Relaxed structures from a DFT study of Si on C's site near the interface of SiO2 on the polar faces of 4H-SiC

They can include metastable forms and reference structures, such as a clean host or a free molecule. Learned potentials proposed many of the starting structures, and made any amorphous part.

A periodic cell (C90H8O63Si121, charge +1, net moment 1 μB), relaxed in HSE06:
282
Lattice="11.0972 0 0 -0.4268 11.089 0 -0.8096 0.6209 25.9901" pbc="T T T"
C 4.101 4.609 0.38
C 3.184 7.688 0.515
C 4.942 1.649 0.634
C 0.943 5.291 0.571
C 7.957 1.059 0.731
C 6.154 6.877 0.67
C 8.278 9.042 0.701
C 2.325 10.578 0.736
C 10.852 0.128 0.766
C 1.887 2.39 0.754
C 10.002 3.062 0.776
C 7.033 3.903 0.778
Si 2.739 5.863 0.759
C 9.182 6.076 0.793
C 0.185 8.306 0.794
C 5.312 9.835 0.769
Si 3.629 2.904 1.202
Si 5.733 5.146 1.258
Si 7.852 7.334 1.335
Si 4.883 8.103 1.297
Si 1.901 8.834 1.302
Si 7.039 10.343 1.264
Si 4.04 11.057 1.347
Si 1.461 0.672 1.372
Si 6.595 2.19 1.355
Si 0.604 3.585 1.358
Si 8.739 4.329 1.386
Si -0.213 6.59 1.387
Si 9.982 9.515 1.372
Si 9.628 1.377 1.491
Si 2.757 5.816 2.981
C 6.588 2.168 3.241
C 3.635 2.861 3.153
C 5.755 5.114 3.18
C 7.867 7.331 3.224
C 4.928 8.139 3.202
C 1.91 8.856 3.216
C 7.046 10.34 3.184
C 4.045 11.036 3.232
C 1.467 0.685 3.256
C 9.581 1.383 3.327
C 0.56 3.56 3.252
C 8.744 4.361 3.26
C -0.241 6.571 3.265
C 10.001 9.53 3.257
Si 6.619 8.624 3.833
Si 6.175 0.443 3.863
Si 3.195 1.155 3.857
Si 0.169 1.873 3.922
Si 8.293 2.639 3.893
Si 5.304 3.397 3.855
Si 2.257 3.907 3.924
Si 10.442 4.837 3.903
Si 7.463 5.599 3.854
Si 4.655 6.454 3.921
Si 9.555 7.823 3.884
Si 3.623 9.326 3.874
Si 0.606 10.068 3.882
Si 8.721 10.762 3.901
Si 1.331 7.264 3.974
C 7.445 5.601 5.743
C 6.594 8.58 5.733
C 6.171 0.425 5.753
C 3.186 1.173 5.759
C 0.194 1.897 5.796
C 8.296 2.638 5.771
C 5.307 3.392 5.752
C 2.329 4.094 5.789
C 10.447 4.854 5.777
C 4.485 6.368 5.777
C 1.471 7.106 5.799
C 9.583 7.811 5.764
C 3.611 9.309 5.766
C 0.623 10.039 5.773
C 8.724 10.76 5.779
Si 1.481 0.678 6.413
Si 9.573 1.398 6.396
Si 6.585 2.144 6.386
Si 3.62 2.881 6.421
Si 0.623 3.619 6.417
Si 8.727 4.363 6.382
Si 5.745 5.111 6.39
Si 2.767 5.843 6.382
Si -0.239 6.579 6.405
Si 7.861 7.335 6.369
Si 4.898 8.093 6.407
Si 1.913 8.83 6.427
Si 10.009 9.539 6.405
Si 7.017 10.289 6.406
Si 4.043 11.034 6.402
C 7.862 7.339 8.238
C 1.48 0.677 8.296
C 9.575 1.396 8.262
C 6.581 2.131 8.264
C 3.617 2.886 8.303
C 0.637 3.63 8.278
C 8.73 4.362 8.254
C 5.731 5.116 8.258
C 2.759 5.848 8.275
C -0.217 6.586 8.262
C 4.891 8.078 8.283
C 1.909 8.81 8.297
C 10.012 9.54 8.283
C 7.015 10.287 8.291
C 4.037 11.028 8.293
Si 9.157 6.118 8.839
Si 7.875 0.924 8.928
Si 1.909 2.405 8.941
Si 10.034 3.108 8.867
Si 6.993 3.859 8.851
Si 4.035 4.613 8.93
Si 1.052 5.35 8.924
Si 6.167 6.838 8.903
Si 3.191 7.573 8.929
Si 0.196 8.309 8.915
Si 8.296 9.053 8.912
Si 5.311 9.796 8.94
Si 2.335 10.535 8.932
Si -0.665 11.272 8.917
Si 4.887 1.656 8.958
C 10.05 3.096 10.718
C 6.983 3.85 10.693
C 9.16 6.124 10.68
C 7.878 0.927 10.831
C 1.907 2.414 10.837
C 4.038 4.614 10.828
C 1.052 5.347 10.824
C 6.167 6.835 10.791
C 3.193 7.572 10.825
C 0.193 8.3 10.795
C 8.295 9.049 10.799
C 5.31 9.79 10.834
C 2.328 10.531 10.811
C -0.668 11.279 10.802
C 4.882 1.654 10.876
Si 8.731 4.357 11.105
Si 1.471 0.68 11.418
Si 5.772 5.096 11.398
Si -0.258 6.564 11.406
Si 7.882 7.303 11.398
Si 1.897 8.804 11.426
Si 10.013 9.547 11.403
Si 7.021 10.284 11.45
Si 9.586 1.429 11.467
Si 6.607 2.167 11.464
Si 3.601 2.905 11.51
Si 0.602 3.625 11.467
Si 2.765 5.848 11.463
Si 4.902 8.065 11.475
Si 4.022 11.003 11.493
C 8.739 4.34 12.824
C 1.475 0.68 13.268
C 5.818 5.083 13.273
C -0.285 6.533 13.3
C 7.901 7.271 13.286
C 1.877 8.798 13.294
C 10.016 9.56 13.267
C 7.021 10.282 13.332
C 9.582 1.454 13.436
C 6.621 2.179 13.389
C 0.562 3.628 13.411
C 2.784 5.862 13.36
C 4.92 8.057 13.408
C 4.018 10.981 13.406
C 3.582 2.924 13.463
Si 7.638 5.438 13.8
Si 9.596 7.816 13.85
Si 8.356 2.884 13.884
Si 10.193 4.794 13.852
Si 4.555 6.299 13.928
Si 1.421 7.074 13.899
Si 0.618 10.048 13.888
Si 8.729 10.776 13.937
Si 6.168 0.43 13.971
Si 3.161 1.149 13.967
Si 0.225 1.875 13.999
Si 5.348 3.416 13.967
Si 2.245 4.198 14.042
Si 6.665 8.528 13.966
Si 3.554 9.215 14.037
C 8.72 4.41 15.14
H 1.258 7.146 15.345
O 9.542 7.944 15.477
O 0.671 10.216 15.529
O 6.053 0.435 15.582
O 2.953 1.03 15.593
O 5.508 3.629 15.594
O 4.792 6.159 15.553
O 6.995 8.56 15.592
O 3.319 8.934 15.648
O 8.736 10.511 15.563
O 0.43 1.659 15.655
O 1.988 4.484 15.652
Si 8.49 9.001 16.13
Si 1.53 0.544 16.221
H 8.703 4.451 16.224
Si 5.178 4.912 16.525
Si 6.221 0.736 17.146
H 10.403 1.763 17.089
Si 2.39 5.131 17.09
O 2.431 6.745 17.085
Si 3.074 8.236 17.108
O 7.45 1.765 17.308
O 3.869 4.569 17.404
O 6.262 5.268 17.66
O 8.753 8.938 17.695
O 4.891 1.442 17.755
O 4.536 8.17 17.775
O 1.225 11.489 17.819
O 10.015 1.536 17.943
O 6.077 10.39 17.852
O 2.084 9.092 18.059
O 1.49 4.572 18.309
Si 8.604 2.148 18.371
O 8.709 3.768 18.497
Si 5.576 9.054 18.621
O 8.942 6.466 18.7
Si 8.385 7.971 18.931
Si 1.474 10.31 18.93
O 6.775 8.058 19.038
Si 4.546 2.203 19.145
O 2.984 2.589 19.258
Si 5.87 5.025 19.254
O 5.471 3.473 19.419
Si 8.688 5.059 19.474
Si 1.874 3.689 19.625
O 0.059 10.007 19.634
H 4.824 5.924 19.732
O 8.163 1.451 19.764
O 4.845 9.544 19.959
O 7.218 5.212 20.131
O 0.524 2.983 20.17
O 2.497 10.643 20.163
O 4.94 1.153 20.3
O 9.047 8.571 20.262
O 9.782 4.834 20.635
Si 4.05 10.745 20.655
O 2.424 4.642 20.846
Si 10.086 9.679 20.794
Si 8.67 1.149 21.258
Si -0.518 3.575 21.269
O 9.24 10.961 21.294
O 9.539 2.44 21.723
O 1.041 6.672 21.759
Si 1.646 5.218 22.145
O -0.228 9.017 22.053
O 7.35 0.919 22.191
O 4.537 10.627 22.199
O 0.408 4.194 22.47
Si 0.184 7.63 22.736
Si 5.628 11.492 23.035
O 9.931 6.82 23.185
O 2.559 5.449 23.468
O 5.199 1.496 23.826
O 1.163 7.926 24.014
O 8.711 4.469 24.082
O 4.258 3.688 24.157
O 5.107 6.035 24.244
O 3.96 8.241 24.215
O 2.369 10.193 24.24
O 9.72 2.055 24.328
O 6.702 8.262 24.275
O 6.184 10.655 24.292
O -0.004 11.311 24.329
O 2.616 1.662 24.381
Si 9.495 5.876 24.411
O 8.732 10.387 24.353
Si 3.758 5.145 24.509
Si 4.106 2.213 24.727
Si 2.461 8.646 24.669
Si 5.327 7.548 24.778
Si 7.333 9.685 24.831
Si 1.5 11.38 24.875
Si 9.626 11.659 24.889
Si 8.748 3.141 25.041
O -0.214 5.558 25.21
O 7.404 2.166 25.348
O 8.527 6.78 25.351
H 0.992 3.019 25.65
H 6.26 4.499 25.674
H -0.65 8.892 25.689
H 4.483 10.481 25.666

A periodic cell (C90H8O63Si121, charge +1, net moment 1 μB), relaxed in HSE06:
282
Lattice="11.0972 0 0 -0.4268 11.089 0 -0.8096 0.6209 25.9901" pbc="T T T"
C 4.1 4.609 0.382
C 3.184 7.687 0.517
C 4.941 1.649 0.635
C 0.942 5.29 0.573
C 7.956 1.059 0.733
C 6.154 6.877 0.672
C 8.277 9.042 0.702
C 2.324 10.577 0.738
C 10.851 0.127 0.768
C 1.887 2.39 0.755
C 10.002 3.061 0.778
C 7.033 3.903 0.78
Si 2.739 5.862 0.761
C 9.182 6.076 0.795
C 0.185 8.305 0.796
C 5.311 9.835 0.77
Si 3.628 2.903 1.204
Si 5.733 5.146 1.259
Si 7.852 7.333 1.337
Si 4.882 8.102 1.299
Si 1.9 8.834 1.304
Si 7.038 10.342 1.265
Si 4.039 11.057 1.349
Si 1.46 0.671 1.373
Si 6.594 2.189 1.357
Si 0.603 3.584 1.36
Si 8.738 4.328 1.388
Si -0.214 6.59 1.389
Si 9.982 9.514 1.374
Si 9.628 1.376 1.493
Si 2.756 5.816 2.983
C 6.588 2.167 3.242
C 3.634 2.86 3.155
C 5.754 5.113 3.182
C 7.867 7.331 3.225
C 4.927 8.139 3.203
C 1.91 8.855 3.218
C 7.046 10.34 3.186
C 4.045 11.036 3.233
C 1.466 0.684 3.257
C 9.58 1.383 3.329
C 0.559 3.56 3.254
C 8.743 4.361 3.262
C -0.241 6.571 3.267
C 10.001 9.53 3.259
Si 6.618 8.623 3.835
Si 6.175 0.443 3.865
Si 3.194 1.155 3.859
Si 0.169 1.873 3.924
Si 8.293 2.638 3.895
Si 5.304 3.397 3.857
Si 2.256 3.907 3.925
Si 10.441 4.837 3.905
Si 7.463 5.599 3.856
Si 4.655 6.454 3.922
Si 9.554 7.823 3.886
Si 3.622 9.326 3.876
Si 0.606 10.067 3.884
Si 8.72 10.761 3.902
Si 1.331 7.263 3.975
C 7.445 5.601 5.745
C 6.594 8.579 5.735
C 6.17 0.425 5.755
C 3.186 1.173 5.761
C 0.193 1.897 5.797
C 8.295 2.637 5.773
C 5.306 3.392 5.754
C 2.329 4.093 5.791
C 10.447 4.853 5.779
C 4.485 6.367 5.779
C 1.47 7.106 5.801
C 9.583 7.811 5.766
C 3.61 9.309 5.768
C 0.622 10.038 5.775
C 8.724 10.759 5.78
Si 1.481 0.677 6.415
Si 9.573 1.398 6.398
Si 6.585 2.144 6.388
Si 3.619 2.88 6.422
Si 0.623 3.619 6.419
Si 8.726 4.362 6.384
Si 5.744 5.11 6.392
Si 2.766 5.842 6.383
Si -0.239 6.579 6.406
Si 7.861 7.335 6.37
Si 4.897 8.093 6.408
Si 1.913 8.83 6.428
Si 10.009 9.539 6.407
Si 7.017 10.289 6.407
Si 4.042 11.034 6.404
C 7.861 7.339 8.24
C 1.479 0.676 8.297
C 9.575 1.395 8.263
C 6.581 2.131 8.265
C 3.617 2.885 8.305
C 0.637 3.63 8.28
C 8.729 4.362 8.255
C 5.73 5.115 8.26
C 2.759 5.847 8.276
C -0.218 6.586 8.264
C 4.89 8.078 8.285
C 1.909 8.81 8.299
C 10.012 9.54 8.284
C 7.014 10.287 8.293
C 4.037 11.028 8.294
Si 9.156 6.118 8.841
Si 7.874 0.923 8.929
Si 1.909 2.405 8.943
Si 10.034 3.108 8.868
Si 6.993 3.859 8.852
Si 4.034 4.612 8.932
Si 1.052 5.35 8.926
Si 6.166 6.838 8.905
Si 3.19 7.572 8.931
Si 0.196 8.308 8.917
Si 8.296 9.052 8.913
Si 5.311 9.795 8.942
Si 2.334 10.535 8.934
Si -0.665 11.272 8.919
Si 4.887 1.655 8.96
C 10.049 3.095 10.72
C 6.983 3.849 10.695
C 9.159 6.123 10.681
C 7.878 0.926 10.832
C 1.907 2.413 10.838
C 4.037 4.614 10.829
C 1.052 5.346 10.826
C 6.166 6.834 10.793
C 3.193 7.571 10.827
C 0.193 8.299 10.797
C 8.295 9.049 10.801
C 5.309 9.79 10.836
C 2.328 10.531 10.812
C -0.669 11.278 10.804
C 4.881 1.654 10.878
Si 8.73 4.357 11.107
Si 1.471 0.679 11.42
Si 5.772 5.096 11.4
Si -0.259 6.564 11.408
Si 7.882 7.303 11.4
Si 1.896 8.803 11.428
Si 10.012 9.547 11.405
Si 9.586 1.428 11.469
Si 6.607 2.167 11.466
Si 3.601 2.905 11.512
Si 0.601 3.624 11.469
Si 2.764 5.848 11.465
Si 4.901 8.064 11.476
Si 7.021 10.284 11.452
Si 4.022 11.002 11.495
C 8.738 4.34 12.826
C 1.475 0.68 13.27
C 5.818 5.082 13.274
C -0.286 6.533 13.301
C 7.901 7.27 13.288
C 1.877 8.798 13.295
C 10.016 9.56 13.269
C 7.02 10.281 13.334
C 9.582 1.454 13.438
C 6.621 2.179 13.391
C 0.562 3.627 13.413
C 2.784 5.861 13.362
C 4.919 8.056 13.41
C 4.018 10.981 13.408
C 3.582 2.924 13.464
Si 7.638 5.438 13.802
Si 8.355 2.883 13.886
Si 10.193 4.794 13.854
Si 4.555 6.299 13.93
Si 1.42 7.073 13.9
Si 9.596 7.816 13.852
Si 0.617 10.047 13.89
Si 8.729 10.775 13.939
Si 6.168 0.429 13.973
Si 3.16 1.149 13.968
Si 0.224 1.874 14.001
Si 5.348 3.416 13.969
Si 2.245 4.197 14.044
Si 6.665 8.527 13.968
Si 3.554 9.215 14.039
C 8.72 4.409 15.141
H 1.258 7.146 15.347
O 9.542 7.944 15.479
O 0.67 10.215 15.53
O 6.052 0.434 15.584
O 2.952 1.03 15.595
O 5.507 3.628 15.596
O 4.792 6.159 15.555
O 6.995 8.559 15.594
O 3.319 8.934 15.65
O 8.736 10.51 15.565
O 0.429 1.658 15.657
O 1.988 4.483 15.654
Si 8.489 9.001 16.132
Si 1.53 0.543 16.223
H 8.703 4.45 16.226
Si 5.178 4.911 16.526
Si 6.22 0.736 17.147
H 10.402 1.762 17.09
Si 2.39 5.131 17.092
O 2.43 6.745 17.086
Si 3.073 8.236 17.11
O 7.449 1.765 17.31
O 3.868 4.569 17.405
O 6.261 5.268 17.661
O 8.752 8.938 17.697
O 4.89 1.441 17.757
O 4.535 8.169 17.776
O 1.225 11.489 17.82
O 10.015 1.536 17.944
O 6.076 10.39 17.854
O 2.084 9.091 18.061
O 1.489 4.572 18.311
Si 8.603 2.147 18.372
O 8.708 3.768 18.499
Si 5.575 9.053 18.623
O 8.941 6.465 18.702
Si 8.384 7.971 18.933
Si 1.474 10.31 18.932
O 6.774 8.058 19.04
Si 4.546 2.203 19.147
O 2.983 2.589 19.26
Si 5.869 5.024 19.256
O 5.47 3.472 19.421
Si 8.687 5.059 19.476
Si 1.873 3.689 19.626
O 0.058 10.007 19.636
H 4.823 5.924 19.734
O 8.163 1.45 19.766
O 4.845 9.543 19.96
O 7.217 5.212 20.133
O 0.523 2.983 20.172
O 2.497 10.642 20.165
O 4.939 1.153 20.302
O 9.047 8.57 20.264
O 9.781 4.834 20.637
Si 4.049 10.744 20.657
O 2.423 4.641 20.848
Si 10.086 9.678 20.796
Si 8.669 1.149 21.259
Si -0.519 3.575 21.27
O 9.239 10.961 21.296
O 9.538 2.44 21.725
O 1.04 6.672 21.761
Si 1.646 5.217 22.147
O -0.228 9.016 22.054
O 7.349 0.918 22.193
O 4.537 10.626 22.201
O 0.408 4.193 22.472
Si 0.183 7.63 22.738
Si 5.628 11.492 23.037
O 9.931 6.82 23.186
O 2.559 5.449 23.47
O 5.198 1.496 23.828
O 1.162 7.925 24.015
O 8.71 4.468 24.084
O 4.258 3.688 24.159
O 5.106 6.035 24.246
O 3.959 8.241 24.216
O 2.368 10.193 24.242
O 9.72 2.055 24.33
O 6.701 8.262 24.277
O 6.184 10.655 24.294
O -0.004 11.311 24.331
O 2.615 1.662 24.383
Si 9.495 5.875 24.412
O 8.732 10.386 24.355
Si 3.758 5.145 24.511
Si 4.106 2.213 24.729
Si 2.46 8.646 24.67
Si 5.326 7.548 24.78
Si 7.333 9.684 24.832
Si 1.499 11.379 24.877
Si 9.626 11.659 24.89
Si 8.747 3.14 25.042
O -0.214 5.558 25.212
O 7.403 2.165 25.349
O 8.527 6.78 25.352
H 0.991 3.019 25.651
H 6.259 4.498 25.676
H -0.65 8.891 25.691
H 4.483 10.48 25.667

A periodic cell (C90H8O63Si121), relaxed in HSE06:
282
Lattice="11.0972 0 0 -0.4268 11.089 0 -0.8096 0.6209 25.9901" pbc="T T T"
C 4.104 4.608 0.39
C 3.181 7.687 0.528
C 4.947 1.645 0.636
C 0.948 5.296 0.588
C 7.962 1.056 0.737
C 6.154 6.873 0.678
C 8.278 9.041 0.706
C 2.325 10.579 0.742
C 10.854 0.128 0.771
C 1.892 2.393 0.759
C 10.01 3.062 0.781
C 7.04 3.899 0.78
Si 2.744 5.858 0.8
C 9.182 6.077 0.799
C 0.184 8.305 0.803
C 5.313 9.83 0.774
Si 3.635 2.902 1.217
Si 5.741 5.14 1.274
Si 7.85 7.332 1.348
Si 4.878 8.098 1.313
Si 1.897 8.836 1.325
Si 7.038 10.34 1.273
Si 1.464 0.676 1.381
Si 6.601 2.187 1.36
Si 0.612 3.592 1.37
Si 8.745 4.329 1.396
Si -0.216 6.591 1.412
Si 9.983 9.514 1.383
Si 4.042 11.052 1.355
Si 9.633 1.377 1.498
Si 2.74 5.847 3.012
C 6.596 2.159 3.244
C 3.648 2.837 3.16
C 5.796 5.101 3.189
C 7.851 7.337 3.232
C 4.918 8.126 3.208
C 1.885 8.886 3.227
C 7.044 10.337 3.19
C 4.046 11.021 3.237
C 1.463 0.698 3.261
C 9.586 1.386 3.332
C 0.574 3.575 3.259
C 8.759 4.358 3.267
C -0.295 6.597 3.28
C 9.993 9.538 3.264
Si 5.315 3.392 3.85
Si 6.603 8.614 3.832
Si 6.174 0.437 3.861
Si 3.201 1.149 3.854
Si 0.178 1.889 3.92
Si 8.3 2.64 3.893
Si 2.295 3.917 3.904
Si 10.453 4.853 3.899
Si 7.475 5.591 3.851
Si 4.653 6.407 3.896
Si 1.338 7.236 3.929
Si 9.539 7.823 3.883
Si 3.608 9.309 3.868
Si 0.607 10.075 3.879
Si 8.72 10.763 3.9
C 7.45 5.601 5.747
C 6.59 8.58 5.737
C 6.169 0.424 5.755
C 3.187 1.17 5.761
C 0.194 1.902 5.797
C 8.297 2.639 5.774
C 5.311 3.39 5.753
C 2.336 4.092 5.786
C 10.45 4.858 5.78
C 4.489 6.36 5.774
C 1.465 7.108 5.796
C 9.576 7.818 5.77
C 3.606 9.304 5.767
C 0.617 10.044 5.776
C 8.721 10.764 5.782
Si 1.48 0.678 6.407
Si 9.575 1.401 6.391
Si 6.586 2.144 6.381
Si 3.62 2.882 6.412
Si 0.63 3.625 6.407
Si 8.732 4.367 6.378
Si 5.745 5.113 6.383
Si 2.762 5.85 6.361
Si -0.233 6.59 6.394
Si 7.86 7.337 6.365
Si 4.893 8.085 6.394
Si 1.902 8.822 6.413
Si 10.007 9.541 6.4
Si 7.015 10.288 6.401
Si 4.039 11.028 6.395
C 7.859 7.339 8.241
C 1.48 0.679 8.296
C 9.576 1.397 8.262
C 6.582 2.131 8.264
C 3.619 2.885 8.302
C 0.639 3.632 8.276
C 8.731 4.362 8.256
C 5.732 5.114 8.258
C 2.759 5.848 8.271
C -0.22 6.588 8.262
C 4.888 8.077 8.281
C 1.907 8.812 8.295
C 10.01 9.543 8.284
C 7.014 10.287 8.291
C 4.036 11.027 8.292
Si 6.994 3.86 8.845
Si 9.157 6.12 8.834
Si 7.875 0.923 8.921
Si 1.91 2.407 8.934
Si 10.036 3.11 8.86
Si 4.033 4.615 8.92
Si 1.052 5.353 8.914
Si 6.164 6.838 8.897
Si 3.188 7.572 8.919
Si 0.195 8.309 8.908
Si 8.295 9.052 8.906
Si 5.309 9.793 8.932
Si 2.333 10.534 8.925
Si -0.664 11.273 8.912
Si 4.887 1.655 8.951
C 10.05 3.096 10.717
C 6.983 3.849 10.693
C 9.159 6.124 10.679
C 7.878 0.927 10.83
C 1.907 2.414 10.835
C 4.037 4.614 10.825
C 1.052 5.348 10.821
C 6.165 6.835 10.79
C 3.192 7.572 10.823
C 0.192 8.301 10.795
C 8.294 9.049 10.799
C 5.309 9.79 10.832
C 2.328 10.532 10.809
C -0.669 11.279 10.802
C 4.882 1.654 10.875
Si 8.731 4.358 11.099
Si 1.471 0.68 11.412
Si 5.771 5.096 11.392
Si -0.259 6.565 11.399
Si 7.881 7.303 11.392
Si 1.896 8.804 11.42
Si 10.012 9.547 11.398
Si 7.02 10.284 11.444
Si 9.586 1.429 11.46
Si 6.607 2.167 11.458
Si 3.601 2.906 11.503
Si 0.602 3.626 11.46
Si 2.764 5.848 11.456
Si 4.9 8.064 11.467
Si 4.022 11.003 11.486
C 8.738 4.34 12.821
C 1.475 0.681 13.267
C 5.817 5.083 13.27
C -0.286 6.533 13.297
C 7.9 7.271 13.284
C 1.877 8.798 13.292
C 10.015 9.56 13.265
C 7.02 10.282 13.33
C 9.582 1.454 13.434
C 6.621 2.179 13.387
C 0.562 3.628 13.41
C 2.784 5.862 13.358
C 4.918 8.057 13.406
C 4.018 10.982 13.405
C 3.582 2.924 13.461
Si 10.193 4.795 13.847
Si 7.638 5.438 13.795
Si 9.596 7.816 13.845
Si 8.356 2.884 13.879
Si 4.554 6.299 13.922
Si 1.42 7.074 13.893
Si 0.617 10.048 13.883
Si 8.729 10.776 13.932
Si 6.168 0.43 13.966
Si 3.16 1.15 13.962
Si 0.224 1.875 13.995
Si 5.348 3.416 13.962
Si 2.246 4.198 14.038
Si 6.664 8.528 13.961
Si 3.554 9.216 14.032
C 8.72 4.41 15.136
H 1.26 7.144 15.34
O 9.541 7.943 15.474
O 0.669 10.215 15.527
O 6.055 0.436 15.58
O 2.952 1.03 15.591
O 5.507 3.628 15.592
O 4.79 6.16 15.55
O 6.993 8.56 15.59
O 3.32 8.936 15.647
O 8.735 10.511 15.561
O 0.428 1.658 15.654
O 1.99 4.483 15.652
Si 8.488 9 16.124
Si 1.529 0.543 16.217
H 8.703 4.451 16.221
Si 5.178 4.912 16.519
Si 6.219 0.739 17.142
H 10.397 1.758 17.077
Si 2.392 5.132 17.088
O 2.432 6.746 17.085
Si 3.073 8.238 17.104
O 7.448 1.767 17.311
O 3.871 4.572 17.403
O 4.888 1.447 17.749
O 6.262 5.269 17.655
O 8.751 8.937 17.691
O 4.535 8.172 17.774
O 1.225 11.488 17.816
O 10.015 1.54 17.936
O 6.072 10.394 17.853
O 2.084 9.091 18.058
O 1.493 4.577 18.31
Si 8.604 2.147 18.372
O 8.708 3.769 18.5
Si 5.573 9.056 18.621
O 8.941 6.466 18.701
Si 8.384 7.973 18.928
Si 1.474 10.311 18.93
O 6.774 8.06 19.034
Si 4.545 2.205 19.142
Si 5.869 5.026 19.249
O 2.983 2.595 19.259
O 5.472 3.474 19.414
Si 8.688 5.06 19.477
Si 1.875 3.696 19.629
O 0.06 10.006 19.635
H 4.823 5.925 19.726
O 8.169 1.448 19.764
O 4.843 9.543 19.959
O 7.216 5.214 20.128
O 0.523 2.989 20.168
O 2.499 10.646 20.159
O 4.942 1.153 20.291
O 9.046 8.574 20.257
O 9.782 4.835 20.636
Si 4.051 10.747 20.658
O 2.424 4.646 20.849
Si 10.089 9.675 20.799
Si 8.671 1.147 21.262
Si -0.516 3.577 21.274
O 9.243 10.961 21.291
O 9.54 2.44 21.719
O 1.036 6.668 21.766
O -0.229 9.008 22.051
O 7.348 0.918 22.185
Si 1.651 5.219 22.158
O 4.54 10.633 22.198
O 0.413 4.189 22.471
Si 0.182 7.625 22.75
Si 5.63 11.496 23.044
O 9.926 6.818 23.19
O 2.563 5.449 23.475
O 5.201 1.506 23.821
O 1.162 7.927 24.017
O 8.723 4.463 24.082
O 4.249 3.686 24.156
O 5.104 6.034 24.247
O 3.955 8.236 24.223
O 2.365 10.187 24.246
O 9.723 2.051 24.328
O 6.692 8.268 24.277
O 6.188 10.659 24.293
O -0.003 11.309 24.331
O 2.621 1.653 24.379
Si 9.492 5.877 24.426
O 8.73 10.387 24.355
Si 3.758 5.144 24.53
Si 4.106 2.213 24.736
Si 2.458 8.643 24.69
Si 5.323 7.545 24.793
Si 7.332 9.684 24.842
Si 1.5 11.376 24.887
Si 9.629 11.657 24.899
Si 8.756 3.139 25.051
O -0.216 5.58 25.219
O 7.412 2.16 25.35
O 8.503 6.77 25.352
H 0.998 3.026 25.656
H 6.271 4.494 25.677
H -0.65 8.888 25.699
H 4.483 10.473 25.671
